Relaxed structures from a DFT study of the reaction N-AlMeCl* + NH3 → N-AlCl(NH2)* + CH4 (co-reactant's ligand exchange; following N-H* + AlMe2Cl → N-AlMeCl* + CH4; the grafted Al is bonded to one N and one NH2 of the surface) on AlN(10-10), with one NH2 on each top Al and one H on each top N

They can include metastable forms and reference structures, such as a clean host or a free molecule. Learned potentials proposed many of the starting structures, and made any amorphous part.

A slab (Al49CClH41N61), relaxed in r2SCAN+rVV10 with the first 72 atoms held:
153
Lattice="10.556 0 0 -4.6852 8.7729 0 0 0 30" pbc="T T F"
H 1.182 0.505 6
H 3.92 1.971 6
H 6.657 3.428 6
H -1.161 4.895 6
H 1.577 6.352 6
H 4.315 7.818 6
H 2.739 0.37 6.476
H 5.476 1.83 6.475
H 8.215 3.294 6.476
H 0.396 4.754 6.476
H 3.135 6.218 6.476
H 5.872 7.679 6.476
N 1.778 0.233 6.77
N 4.515 1.695 6.77
N 7.253 3.156 6.77
N -0.566 4.62 6.77
N 2.173 6.081 6.771
N 4.91 7.544 6.77
H 8.093 1.277 7.665
H 0.274 2.738 7.665
H 3.012 4.201 7.665
H 5.75 5.662 7.665
H -2.068 7.125 7.665
H 0.67 8.586 7.665
Al 1.391 0.721 8.49
Al 4.128 2.183 8.49
Al 6.866 3.645 8.49
Al -0.952 5.107 8.49
Al 1.786 6.569 8.49
Al 4.524 8.031 8.49
N 8.298 0.921 8.608
N 0.48 2.384 8.607
N 3.218 3.846 8.607
N 5.956 5.308 8.607
N -1.863 6.77 8.607
N 0.875 8.232 8.607
N 3.023 0.95 9.423
N 5.761 2.412 9.423
N -2.057 3.875 9.423
N 0.681 5.337 9.423
N 3.418 6.799 9.423
N -4.4 8.261 9.423
Al 6.633 0.752 9.457
Al 9.371 2.214 9.457
Al 1.553 3.676 9.457
Al 4.29 5.138 9.457
Al 7.028 6.6 9.457
Al -0.79 8.062 9.457
Al 0.003 0.001 11.213
N 6.924 0.212 11.232
Al 2.741 1.463 11.213
N -0.894 1.674 11.232
Al 5.479 2.925 11.213
N 1.844 3.136 11.232
Al -2.339 4.387 11.213
N 4.581 4.598 11.232
Al 0.398 5.849 11.213
N -3.237 6.06 11.232
Al 3.136 7.311 11.213
N -0.499 7.522 11.232
Al 5.278 0.001 12.131
N 1.648 0.214 12.116
Al 8.016 1.463 12.131
N 4.386 1.676 12.116
Al 0.198 2.925 12.131
N 7.124 3.138 12.116
Al 2.936 4.387 12.131
N -0.694 4.6 12.116
Al 5.673 5.849 12.131
N 2.043 6.062 12.116
Al -2.145 7.311 12.131
N 4.781 7.524 12.116
Al 1.373 0.731 13.908
N 8.292 0.945 13.916
Al 4.109 2.193 13.907
N 0.475 2.404 13.919
Al 6.845 3.654 13.911
N 3.213 3.867 13.918
Al -0.969 5.121 13.908
N 5.954 5.328 13.918
Al 1.766 6.578 13.909
N -1.867 6.793 13.918
Al 4.5 8.043 13.903
N 0.871 8.253 13.921
Al 6.649 0.731 14.818
N 3.021 0.943 14.809
Al 9.382 2.194 14.816
N 5.75 2.403 14.815
Al 1.564 3.656 14.814
N -2.061 3.871 14.805
Al 4.308 5.119 14.812
N 0.673 5.331 14.813
Al -3.511 6.58 14.818
N 3.415 6.793 14.804
Al -0.774 8.037 14.823
N 6.147 8.251 14.8
Al 10.532 0.022 16.567
N 6.933 0.214 16.603
Al 2.744 1.48 16.59
N 9.648 1.671 16.603
Al 5.461 2.934 16.601
N 1.848 3.132 16.604
Al -2.342 4.418 16.58
N 4.585 4.596 16.602
Al 0.42 5.879 16.607
N -3.228 6.069 16.61
Al 3.099 7.313 16.589
N -0.506 7.516 16.615
N 1.637 0.207 17.407
N 7.136 3.139 17.415
Al 2.92 4.421 17.45
N -0.672 4.577 17.434
N 4.787 7.497 17.425
Al 8.004 1.463 17.536
N 4.41 1.629 17.47
Al 0.209 2.885 17.528
Al 5.696 5.819 17.531
N 2.044 6.078 17.48
Al -2.144 7.32 17.54
Al 0.628 8.718 17.524
H 1.48 0.58 18.351
H 6.9 3.469 18.36
H -0.799 4.843 18.416
H 4.641 7.79 18.394
H 4.201 1.848 18.461
N 6.004 5.261 19.247
N 0.968 8.031 19.242
N 8.069 1.145 19.318
N 0.465 2.316 19.256
N 2.991 4.359 19.305
N -1.957 7.13 19.343
Al 2.058 6.284 19.435
H -0.282 1.68 19.531
H 6.942 5.466 19.577
H 2.423 3.642 19.738
H 3.917 4.253 19.708
H 0.062 7.863 19.682
H 8.219 0.288 19.827
H 1.432 8.752 19.792
H -1.429 6.43 19.851
H -2.756 7.38 19.913
H 8.104 1.911 19.976
H 0.449 3.049 19.96
H 5.386 5.53 20.001
H 2.339 1.642 20.218
H 3.317 0.361 20.383
N 3.315 1.379 20.369
H 4.393 7.347 20.406
Cl 0.426 5.34 20.685
C 3.415 6.977 20.734
H 3.576 1.695 21.296
H 3.635 6.144 21.411
H 2.985 7.761 21.368

A slab (Al49CClH41N61), relaxed in r2SCAN+rVV10 with the first 72 atoms held:
153
Lattice="10.556 0 0 -4.6852 8.7729 0 0 0 30" pbc="T T F"
H 1.182 0.505 6
H 3.92 1.971 6
H 6.657 3.428 6
H -1.161 4.895 6
H 1.577 6.352 6
H 4.315 7.818 6
H 2.739 0.37 6.476
H 5.476 1.83 6.475
H 8.215 3.294 6.476
H 0.396 4.754 6.476
H 3.135 6.218 6.476
H 5.872 7.679 6.476
N 1.778 0.233 6.77
N 4.515 1.695 6.77
N 7.253 3.156 6.77
N -0.566 4.62 6.77
N 2.173 6.081 6.771
N 4.91 7.544 6.77
H 8.093 1.277 7.665
H 0.274 2.738 7.665
H 3.012 4.201 7.665
H 5.75 5.662 7.665
H -2.068 7.125 7.665
H 0.67 8.586 7.665
Al 1.391 0.721 8.49
Al 4.128 2.183 8.49
Al 6.866 3.645 8.49
Al -0.952 5.107 8.49
Al 1.786 6.569 8.49
Al 4.524 8.031 8.49
N 8.298 0.921 8.608
N 0.48 2.384 8.607
N 3.218 3.846 8.607
N 5.956 5.308 8.607
N -1.863 6.77 8.607
N 0.875 8.232 8.607
N 3.023 0.95 9.423
N 5.761 2.412 9.423
N -2.057 3.875 9.423
N 0.681 5.337 9.423
N 3.418 6.799 9.423
N -4.4 8.261 9.423
Al 6.633 0.752 9.457
Al 9.371 2.214 9.457
Al 1.553 3.676 9.457
Al 4.29 5.138 9.457
Al 7.028 6.6 9.457
Al -0.79 8.062 9.457
Al 0.003 0.001 11.213
N 6.924 0.212 11.232
Al 2.741 1.463 11.213
N -0.894 1.674 11.232
Al 5.479 2.925 11.213
N 1.844 3.136 11.232
Al -2.339 4.387 11.213
N 4.581 4.598 11.232
Al 0.398 5.849 11.213
N -3.237 6.06 11.232
Al 3.136 7.311 11.213
N -0.499 7.522 11.232
Al 5.278 0.001 12.131
N 1.648 0.214 12.116
Al 8.016 1.463 12.131
N 4.386 1.676 12.116
Al 0.198 2.925 12.131
N 7.124 3.138 12.116
Al 2.936 4.387 12.131
N -0.694 4.6 12.116
Al 5.673 5.849 12.131
N 2.043 6.062 12.116
Al -2.145 7.311 12.131
N 4.781 7.524 12.116
Al 1.37 0.731 13.903
N 8.294 0.943 13.915
Al 4.108 2.195 13.902
N 0.479 2.409 13.918
Al 6.846 3.659 13.906
N 3.214 3.87 13.92
Al -0.966 5.122 13.913
N 5.948 5.33 13.922
Al 1.764 6.58 13.913
N -1.866 6.79 13.919
Al 4.497 8.038 13.908
N 0.87 8.253 13.92
Al 6.651 0.731 14.813
N 3.02 0.94 14.797
Al -1.171 2.197 14.81
N 5.753 2.407 14.799
Al 1.568 3.664 14.821
N -2.061 3.872 14.805
Al 4.301 5.122 14.825
N 0.676 5.338 14.833
Al -3.511 6.577 14.821
N 3.403 6.793 14.821
Al -0.774 8.033 14.82
N 6.147 8.248 14.791
Al 10.534 0.019 16.559
N 6.927 0.212 16.602
Al 2.725 1.498 16.563
N 9.659 1.675 16.587
Al 5.456 2.958 16.57
N 1.847 3.157 16.607
Al -2.346 4.41 16.583
N 4.573 4.613 16.617
Al 0.426 5.863 16.638
N -3.224 6.065 16.615
Al 3.107 7.306 16.616
N -0.494 7.51 16.617
N 1.646 0.209 17.382
N 4.395 1.653 17.412
N 7.122 3.121 17.403
N 4.797 7.498 17.426
Al 5.286 0 17.475
Al 8.032 1.46 17.52
Al 0.218 2.876 17.533
N -0.684 4.561 17.452
Al 5.696 5.829 17.547
Al -2.145 7.328 17.532
Al 2.935 4.394 17.554
N 2.044 6.082 17.594
H 1.412 0.567 18.32
H 4.168 2.024 18.347
H 6.927 3.463 18.352
H -0.795 4.824 18.436
H 4.59 7.87 18.361
N 8.359 0.99 19.231
N 0.598 2.243 19.213
N 3.338 3.77 19.238
N 6.057 5.267 19.268
N -1.938 7.175 19.337
N 0.834 8.242 19.269
Al 1.882 6.64 19.425
H 1.552 2.429 19.507
H 9.303 1.032 19.59
H 4.264 4.04 19.554
H 6.97 5.607 19.562
H -0.131 8.029 19.574
H 5.842 0.241 19.86
H -1.477 6.455 19.877
H -2.607 7.641 19.936
H 7.709 1.15 19.988
H 0.015 2.57 19.974
H 2.701 3.953 20.004
H 5.418 5.587 19.987
H 4.283 7.322 20.353
H 6.067 3.076 20.482
Cl 0.501 5.307 20.542
C 3.358 6.862 20.7
H 4.767 2.229 20.94
N 5.78 2.184 20.886
H 3.599 5.92 21.201
H 2.971 7.529 21.481
H 6.121 2.178 21.841

A slab (Al49CClH41N61), relaxed in r2SCAN+rVV10 with the first 72 atoms held:
153
Lattice="10.556 0 0 -4.6852 8.7729 0 0 0 30" pbc="T T F"
H 1.182 0.505 6
H 3.92 1.971 6
H 6.657 3.428 6
H -1.161 4.895 6
H 1.577 6.352 6
H 4.315 7.818 6
H 2.739 0.37 6.476
H 5.476 1.83 6.475
H 8.215 3.294 6.476
H 0.396 4.754 6.476
H 3.135 6.218 6.476
H 5.872 7.679 6.476
N 1.778 0.233 6.77
N 4.515 1.695 6.77
N 7.253 3.156 6.77
N -0.566 4.62 6.77
N 2.173 6.081 6.771
N 4.91 7.544 6.77
H 8.093 1.277 7.665
H 0.274 2.738 7.665
H 3.012 4.201 7.665
H 5.75 5.662 7.665
H -2.068 7.125 7.665
H 0.67 8.586 7.665
Al 1.391 0.721 8.49
Al 4.128 2.183 8.49
Al 6.866 3.645 8.49
Al -0.952 5.107 8.49
Al 1.786 6.569 8.49
Al 4.524 8.031 8.49
N 8.298 0.921 8.608
N 0.48 2.384 8.607
N 3.218 3.846 8.607
N 5.956 5.308 8.607
N -1.863 6.77 8.607
N 0.875 8.232 8.607
N 3.023 0.95 9.423
N 5.761 2.412 9.423
N -2.057 3.875 9.423
N 0.681 5.337 9.423
N 3.418 6.799 9.423
N -4.4 8.261 9.423
Al 6.633 0.752 9.457
Al 9.371 2.214 9.457
Al 1.553 3.676 9.457
Al 4.29 5.138 9.457
Al 7.028 6.6 9.457
Al -0.79 8.062 9.457
Al 0.003 0.001 11.213
N 6.924 0.212 11.232
Al 2.741 1.463 11.213
N -0.894 1.674 11.232
Al 5.479 2.925 11.213
N 1.844 3.136 11.232
Al -2.339 4.387 11.213
N 4.581 4.598 11.232
Al 0.398 5.849 11.213
N -3.237 6.06 11.232
Al 3.136 7.311 11.213
N -0.499 7.522 11.232
Al 5.278 0.001 12.131
N 1.648 0.214 12.116
Al 8.016 1.463 12.131
N 4.386 1.676 12.116
Al 0.198 2.925 12.131
N 7.124 3.138 12.116
Al 2.936 4.387 12.131
N -0.694 4.6 12.116
Al 5.673 5.849 12.131
N 2.043 6.062 12.116
Al -2.145 7.311 12.131
N 4.781 7.524 12.116
Al 1.37 0.732 13.903
N 8.292 0.941 13.917
Al 4.11 2.195 13.901
N 0.478 2.409 13.919
Al 6.847 3.657 13.906
N 3.214 3.869 13.919
Al -0.966 5.122 13.911
N 5.947 5.328 13.921
Al 1.766 6.58 13.913
N -1.867 6.79 13.916
Al 4.496 8.038 13.91
N 0.871 8.253 13.921
Al 6.653 0.726 14.822
N 3.021 0.941 14.794
Al -1.172 2.196 14.811
N 5.756 2.403 14.8
Al 1.568 3.664 14.82
N -2.058 3.873 14.798
Al 4.301 5.12 14.827
N 0.677 5.338 14.828
Al -3.513 6.578 14.815
N 3.404 6.791 14.828
Al -0.776 8.032 14.818
N 6.147 8.25 14.791
Al 10.531 0.019 16.56
N 6.927 0.195 16.618
Al 2.726 1.501 16.557
N 9.649 1.67 16.591
Al 5.463 2.957 16.572
N 1.843 3.154 16.605
Al -2.347 4.411 16.575
N 4.57 4.61 16.618
Al 0.424 5.864 16.63
N -3.229 6.066 16.603
Al 3.111 7.292 16.629
N -0.501 7.508 16.613
N 1.646 0.217 17.378
N 4.397 1.652 17.409
N 7.136 3.116 17.393
N -0.683 4.569 17.441
N 4.804 7.495 17.435
Al 8.016 1.453 17.528
Al 0.207 2.879 17.527
Al 5.701 5.818 17.548
Al -2.161 7.324 17.522
Al 0.591 8.766 17.483
Al 2.934 4.382 17.557
N 2.039 6.069 17.599
H 1.49 0.603 18.319
H 4.215 2.037 18.346
H 6.925 3.525 18.32
H -0.812 4.819 18.426
H 4.644 7.873 18.376
N 0.477 2.236 19.22
N 3.207 3.686 19.244
N 6.045 5.161 19.215
N 8.288 0.967 19.264
N -2.017 7.166 19.33
N 0.751 8.185 19.266
Al 1.788 6.581 19.429
H -0.143 1.479 19.49
H 2.465 3.038 19.505
H -0.229 7.914 19.494
H 7.678 0.333 19.756
H 5.298 4.755 19.76
H 6.64 5.703 19.827
H 5.634 0.191 19.914
H 8.539 1.689 19.926
H -1.671 6.392 19.88
H -2.614 7.732 19.918
H 0.507 2.887 19.994
H 3.305 4.319 20.029
H 4.279 7.066 20.29
H 4.689 2.503 20.482
Cl 0.395 5.276 20.553
H 6.291 2.559 20.73
C 3.293 6.813 20.68
N 5.469 1.986 20.89
H 3.416 5.916 21.297
H 3.016 7.604 21.387
H 5.318 1.962 21.893

A slab (Al49CClH41N61), relaxed in r2SCAN+rVV10 with the first 72 atoms held:
153
Lattice="10.556 0 0 -4.6852 8.7729 0 0 0 30" pbc="T T F"
H 1.182 0.505 6
H 3.92 1.971 6
H 6.657 3.428 6
H -1.161 4.895 6
H 1.577 6.352 6
H 4.315 7.818 6
H 2.739 0.37 6.476
H 5.476 1.83 6.475
H 8.215 3.294 6.476
H 0.396 4.754 6.476
H 3.135 6.218 6.476
H 5.872 7.679 6.476
N 1.778 0.233 6.77
N 4.515 1.695 6.77
N 7.253 3.156 6.77
N -0.566 4.62 6.77
N 2.173 6.081 6.771
N 4.91 7.544 6.77
H 8.093 1.277 7.665
H 0.274 2.738 7.665
H 3.012 4.201 7.665
H 5.75 5.662 7.665
H -2.068 7.125 7.665
H 0.67 8.586 7.665
Al 1.391 0.721 8.49
Al 4.128 2.183 8.49
Al 6.866 3.645 8.49
Al -0.952 5.107 8.49
Al 1.786 6.569 8.49
Al 4.524 8.031 8.49
N 8.298 0.921 8.608
N 0.48 2.384 8.607
N 3.218 3.846 8.607
N 5.956 5.308 8.607
N -1.863 6.77 8.607
N 0.875 8.232 8.607
N 3.023 0.95 9.423
N 5.761 2.412 9.423
N -2.057 3.875 9.423
N 0.681 5.337 9.423
N 3.418 6.799 9.423
N -4.4 8.261 9.423
Al 6.633 0.752 9.457
Al 9.371 2.214 9.457
Al 1.553 3.676 9.457
Al 4.29 5.138 9.457
Al 7.028 6.6 9.457
Al -0.79 8.062 9.457
Al 0.003 0.001 11.213
N 6.924 0.212 11.232
Al 2.741 1.463 11.213
N -0.894 1.674 11.232
Al 5.479 2.925 11.213
N 1.844 3.136 11.232
Al -2.339 4.387 11.213
N 4.581 4.598 11.232
Al 0.398 5.849 11.213
N -3.237 6.06 11.232
Al 3.136 7.311 11.213
N -0.499 7.522 11.232
Al 5.278 0.001 12.131
N 1.648 0.214 12.116
Al 8.016 1.463 12.131
N 4.386 1.676 12.116
Al 0.198 2.925 12.131
N 7.124 3.138 12.116
Al 2.936 4.387 12.131
N -0.694 4.6 12.116
Al 5.673 5.849 12.131
N 2.043 6.062 12.116
Al -2.145 7.311 12.131
N 4.781 7.524 12.116
Al 1.37 0.731 13.903
N 8.294 0.943 13.915
Al 4.108 2.195 13.902
N 0.48 2.409 13.918
Al 6.847 3.658 13.906
N 3.214 3.869 13.92
Al -0.965 5.121 13.913
N 5.949 5.33 13.922
Al 1.764 6.579 13.913
N -1.866 6.79 13.919
Al 4.497 8.038 13.908
N 0.87 8.253 13.919
Al 6.651 0.731 14.813
N 3.02 0.939 14.797
Al -1.17 2.196 14.81
N 5.754 2.406 14.799
Al 1.568 3.663 14.821
N -2.061 3.872 14.804
Al 4.301 5.121 14.825
N 0.676 5.337 14.833
Al -3.511 6.577 14.821
N 3.403 6.792 14.821
Al -0.774 8.032 14.82
N 6.147 8.247 14.791
Al 10.535 0.018 16.558
N 6.928 0.211 16.601
Al 2.725 1.497 16.563
N 9.66 1.673 16.587
Al 5.456 2.956 16.569
N 1.848 3.156 16.607
Al -2.345 4.408 16.582
N 4.574 4.612 16.617
Al 0.427 5.861 16.638
N -3.223 6.064 16.615
Al 3.107 7.305 16.616
N -0.493 7.509 16.616
N 1.647 0.207 17.381
N 4.396 1.652 17.411
N 7.122 3.12 17.402
N 4.798 7.497 17.425
Al 8.033 1.459 17.52
Al 0.219 2.874 17.534
N -0.683 4.56 17.452
Al 5.697 5.827 17.546
Al -2.144 7.327 17.533
Al 0.602 8.771 17.475
Al 2.936 4.392 17.554
N 2.045 6.08 17.593
H 1.414 0.569 18.318
H 4.168 2.022 18.346
H 6.928 3.461 18.352
H -0.795 4.822 18.436
H 4.592 7.862 18.363
N 8.353 0.996 19.234
N 0.602 2.238 19.212
N 3.344 3.77 19.238
N 6.06 5.268 19.267
N -1.937 7.173 19.338
N 0.836 8.241 19.269
Al 1.883 6.638 19.423
H 1.551 2.44 19.512
H 4.274 4.035 19.544
H 9.297 1.014 19.596
H 6.971 5.613 19.562
H -0.128 8.03 19.579
H 5.851 0.237 19.859
H -1.475 6.454 19.878
H -2.606 7.639 19.937
H 7.704 1.174 19.988
H 0.009 2.548 19.971
H 2.715 3.958 20.009
H 5.418 5.582 19.987
H 4.289 7.314 20.349
H 6.082 3.084 20.516
Cl 0.505 5.303 20.54
C 3.361 6.864 20.698
H 4.768 2.232 20.921
N 5.782 2.185 20.893
H 3.595 5.925 21.209
H 2.977 7.542 21.472
H 6.097 2.156 21.856

A slab (Al49CClH38N60), relaxed in r2SCAN+rVV10 with the first 72 atoms held:
149
Lattice="10.556 0 0 -4.6852 8.7729 0 0 0 30" pbc="T T F"
H 1.182 0.505 6
H 3.92 1.971 6
H 6.657 3.428 6
H -1.161 4.895 6
H 1.577 6.352 6
H 4.315 7.818 6
H 2.739 0.37 6.476
H 5.476 1.83 6.475
H 8.215 3.294 6.476
H 0.396 4.754 6.476
H 3.135 6.218 6.476
H 5.872 7.679 6.476
N 1.778 0.233 6.77
N 4.515 1.695 6.77
N 7.253 3.156 6.77
N -0.566 4.62 6.77
N 2.173 6.081 6.771
N 4.91 7.544 6.77
H 8.093 1.277 7.665
H 0.274 2.738 7.665
H 3.012 4.201 7.665
H 5.75 5.662 7.665
H -2.068 7.125 7.665
H 0.67 8.586 7.665
Al 1.391 0.721 8.49
Al 4.128 2.183 8.49
Al 6.866 3.645 8.49
Al -0.952 5.107 8.49
Al 1.786 6.569 8.49
Al 4.524 8.031 8.49
N 8.298 0.921 8.608
N 0.48 2.384 8.607
N 3.218 3.846 8.607
N 5.956 5.308 8.607
N -1.863 6.77 8.607
N 0.875 8.232 8.607
N 3.023 0.95 9.423
N 5.761 2.412 9.423
N -2.057 3.875 9.423
N 0.681 5.337 9.423
N 3.418 6.799 9.423
N -4.4 8.261 9.423
Al 6.633 0.752 9.457
Al 9.371 2.214 9.457
Al 1.553 3.676 9.457
Al 4.29 5.138 9.457
Al 7.028 6.6 9.457
Al -0.79 8.062 9.457
Al 0.003 0.001 11.213
N 6.924 0.212 11.232
Al 2.741 1.463 11.213
N -0.894 1.674 11.232
Al 5.479 2.925 11.213
N 1.844 3.136 11.232
Al -2.339 4.387 11.213
N 4.581 4.598 11.232
Al 0.398 5.849 11.213
N -3.237 6.06 11.232
Al 3.136 7.311 11.213
N -0.499 7.522 11.232
Al 5.278 0.001 12.131
N 1.648 0.214 12.116
Al 8.016 1.463 12.131
N 4.386 1.676 12.116
Al 0.198 2.925 12.131
N 7.124 3.138 12.116
Al 2.936 4.387 12.131
N -0.694 4.6 12.116
Al 5.673 5.849 12.131
N 2.043 6.062 12.116
Al -2.145 7.311 12.131
N 4.781 7.524 12.116
Al 1.372 0.731 13.907
N 8.292 0.944 13.917
Al 4.109 2.194 13.905
N 0.475 2.404 13.919
Al 6.847 3.655 13.909
N 3.213 3.868 13.918
Al -0.969 5.122 13.909
N 5.953 5.329 13.919
Al 1.765 6.579 13.91
N -1.867 6.793 13.917
Al 4.499 8.042 13.905
N 0.871 8.252 13.92
Al 6.65 0.728 14.82
N 3.023 0.943 14.807
Al 9.381 2.194 14.818
N 5.751 2.402 14.81
Al 1.563 3.658 14.813
N -2.061 3.872 14.805
Al 4.307 5.121 14.814
N 0.672 5.332 14.816
Al -3.51 6.58 14.82
N 3.412 6.793 14.809
Al -0.774 8.036 14.822
N 6.146 8.251 14.798
Al 10.532 0.023 16.567
N 6.927 0.212 16.609
Al 2.732 1.482 16.581
N 9.644 1.67 16.603
Al 5.468 2.941 16.587
N 1.845 3.136 16.601
Al -2.341 4.419 16.581
N 4.584 4.597 16.604
Al 0.417 5.877 16.613
N -3.226 6.071 16.61
Al 3.098 7.311 16.597
N -0.504 7.517 16.612
N 1.637 0.211 17.399
N 7.134 3.137 17.412
N -0.675 4.576 17.44
N 4.786 7.498 17.424
Al 8.003 1.464 17.54
N 4.407 1.633 17.463
Al 0.207 2.882 17.533
Al 2.921 4.413 17.459
Al 5.698 5.821 17.533
N 2.045 6.071 17.497
Al -2.146 7.328 17.544
Al 0.623 8.713 17.531
H 1.475 0.606 18.338
H 4.228 1.955 18.417
H 6.903 3.494 18.352
H -0.799 4.836 18.424
H 4.646 7.784 18.395
N 0.493 2.263 19.231
N 6.038 5.262 19.241
N 8.043 1.152 19.326
N 3.011 4.267 19.302
N -1.964 7.148 19.335
N 0.955 8.056 19.26
Al 2.017 6.287 19.437
H -0.254 1.64 19.526
H 6.94 5.609 19.563
H 3.926 4.24 19.738
H 0.053 7.931 19.724
H 8.275 0.315 19.839
H 2.453 3.549 19.752
H 1.48 8.76 19.779
H -1.444 6.474 19.88
H 8.109 1.934 19.965
H 0.565 2.948 19.976
H 5.394 5.467 19.993
H -2.592 7.644 19.954
H 4.374 7.298 20.371
Cl 0.407 5.309 20.646
C 3.4 6.939 20.718
H 3.624 6.105 21.393
H 2.985 7.727 21.357

A slab (Al49ClH37N61), relaxed in r2SCAN+rVV10 with the first 72 atoms held:
148
Lattice="10.556 0 0 -4.6852 8.7729 0 0 0 30" pbc="T T F"
H 1.182 0.505 6
H 3.92 1.971 6
H 6.657 3.428 6
H -1.161 4.895 6
H 1.577 6.352 6
H 4.315 7.818 6
H 2.739 0.37 6.476
H 5.476 1.83 6.475
H 8.215 3.294 6.476
H 0.396 4.754 6.476
H 3.135 6.218 6.476
H 5.872 7.679 6.476
N 1.778 0.233 6.77
N 4.515 1.695 6.77
N 7.253 3.156 6.77
N -0.566 4.62 6.77
N 2.173 6.081 6.771
N 4.91 7.544 6.77
H 8.093 1.277 7.665
H 0.274 2.738 7.665
H 3.012 4.201 7.665
H 5.75 5.662 7.665
H -2.068 7.125 7.665
H 0.67 8.586 7.665
Al 1.391 0.721 8.49
Al 4.128 2.183 8.49
Al 6.866 3.645 8.49
Al -0.952 5.107 8.49
Al 1.786 6.569 8.49
Al 4.524 8.031 8.49
N 8.298 0.921 8.608
N 0.48 2.384 8.607
N 3.218 3.846 8.607
N 5.956 5.308 8.607
N -1.863 6.77 8.607
N 0.875 8.232 8.607
N 3.023 0.95 9.423
N 5.761 2.412 9.423
N -2.057 3.875 9.423
N 0.681 5.337 9.423
N 3.418 6.799 9.423
N -4.4 8.261 9.423
Al 6.633 0.752 9.457
Al 9.371 2.214 9.457
Al 1.553 3.676 9.457
Al 4.29 5.138 9.457
Al 7.028 6.6 9.457
Al -0.79 8.062 9.457
Al 0.003 0.001 11.213
N 6.924 0.212 11.232
Al 2.741 1.463 11.213
N -0.894 1.674 11.232
Al 5.479 2.925 11.213
N 1.844 3.136 11.232
Al -2.339 4.387 11.213
N 4.581 4.598 11.232
Al 0.398 5.849 11.213
N -3.237 6.06 11.232
Al 3.136 7.311 11.213
N -0.499 7.522 11.232
Al 5.278 0.001 12.131
N 1.648 0.214 12.116
Al 8.016 1.463 12.131
N 4.386 1.676 12.116
Al 0.198 2.925 12.131
N 7.124 3.138 12.116
Al 2.936 4.387 12.131
N -0.694 4.6 12.116
Al 5.673 5.849 12.131
N 2.043 6.062 12.116
Al -2.145 7.311 12.131
N 4.781 7.524 12.116
Al 1.371 0.73 13.909
N 8.292 0.945 13.917
Al 4.109 2.194 13.905
N 0.476 2.404 13.92
Al 6.847 3.655 13.909
N 3.214 3.868 13.918
Al -0.971 5.12 13.908
N 5.954 5.329 13.919
Al 1.765 6.578 13.909
N -1.866 6.793 13.916
Al 4.5 8.043 13.905
N 0.871 8.253 13.921
Al 6.65 0.728 14.821
N 3.024 0.944 14.808
Al 9.384 2.193 14.818
N 5.752 2.401 14.812
Al 1.565 3.658 14.814
N -2.062 3.869 14.807
Al 4.307 5.121 14.812
N 0.671 5.33 14.811
Al -3.51 6.582 14.817
N 3.412 6.793 14.806
Al -0.773 8.037 14.822
N 6.145 8.252 14.804
Al 10.527 0.018 16.579
N 6.929 0.216 16.61
Al 2.733 1.48 16.584
N 9.648 1.673 16.605
Al 5.464 2.938 16.588
N 1.852 3.138 16.605
Al -2.34 4.419 16.582
N 4.585 4.594 16.6
Al 0.415 5.875 16.605
N -3.22 6.07 16.603
Al 3.101 7.313 16.595
N -0.503 7.516 16.61
N 1.637 0.208 17.399
N 7.129 3.142 17.423
N -0.673 4.573 17.439
N 4.783 7.493 17.43
Al 8.01 1.465 17.54
N 4.408 1.629 17.469
Al 0.214 2.881 17.535
Al 2.922 4.422 17.459
Al 5.703 5.824 17.52
N 2.038 6.075 17.482
Al -2.144 7.327 17.543
Al 0.625 8.705 17.532
H 1.49 0.597 18.342
H 4.229 1.945 18.426
H 6.905 3.458 18.374
H -0.796 4.842 18.42
H 4.611 7.705 18.42
N 0.53 2.275 19.232
N 8.055 1.147 19.329
N 3.047 4.36 19.316
N 5.98 5.311 19.261
N -1.931 7.166 19.332
N 1 8.064 19.262
Al 2.021 6.284 19.416
H -0.186 1.629 19.552
H 6.944 5.457 19.55
H 6.265 0.007 19.712
H 4.005 4.369 19.665
H 8.436 0.312 19.758
H 2.548 3.636 19.82
H 0.123 7.988 19.778
H 5.44 5.861 19.922
H -1.394 6.496 19.866
H -2.635 7.562 19.941
H 8.198 1.923 19.962
H 0.607 2.967 19.97
N 3.399 7.005 20.416
Cl 0.415 5.309 20.637
H 3.859 6.329 21.016
H 3.114 7.751 21.04
